Relaxed crystal structures

Rh3Sn4 (I41/a), relaxed in r2SCAN:
{"group": "I4_1/a", "origin": 1, "cell": {"a": 6.076, "c": 14.94}, "sites": [["Rh", "4a", 0, 0, 0], ["Rh", "8e", 0, 0, 0.3189], ["Sn", "16f", 0.213, 0.3387, 0.0709]]}

RhSn (P21/c), relaxed in r2SCAN:
{"group": "P2_1/c", "cell": {"a": 5.607, "b": 5.134, "c": 6.077, "beta": 128.22}, "sites": [["Rh", "4e", 0.7989, 0.1497, 0.1988], ["Sn", "4e", 0.2969, 0.1575, 0.2128]]}

RhSn (P21/c), relaxed in r2SCAN:
{"group": "P2_1/c", "cell": {"a": 5.148, "b": 5.13, "c": 10.38, "beta": 88.95}, "sites": [["Rh", "4e", 0.646, 0.2588, 0.0511], ["Rh", "4e", 0.1504, 0.0442, 0.2002], ["Sn", "4e", 0.8426, 0.7526, 0.0416], ["Sn", "4e", 0.3401, 0.5571, 0.2062]]}

Rh2Sn3 (P-3m1), relaxed in r2SCAN:
{"group": "P-3m1", "cell": {"a": 4.527, "c": 5.517}, "sites": [["Rh", "2d", "1/3", "2/3", 0.1635], ["Sn", "1a", 0, 0, 0], ["Sn", "2d", "1/3", "2/3", 0.6535]]}

Rh5Sn7 (I4mm), relaxed in r2SCAN:
{"group": "I4mm", "cell": {"a": 8.571, "c": 6.433}, "sites": [["Rh", "8d", 0.2447, 0, 0], ["Rh", "2a", 0, 0, 0.3257], ["Sn", "8c", 0.2144, 0.2144, 0.327], ["Sn", "4b", 0, 0.5, 0.2416], ["Sn", "2a", 0, 0, 0.7272]]}

Rh4Sn7 (I4mm), relaxed in r2SCAN:
{"group": "I4mm", "cell": {"a": 8.419, "c": 6.313}, "sites": [["Rh", "8d", 0.2438, 0, 0], ["Sn", "8c", 0.197, 0.197, 0.3453], ["Sn", "4b", 0, 0.5, 0.2414], ["Sn", "2a", 0, 0, 0.7031]]}
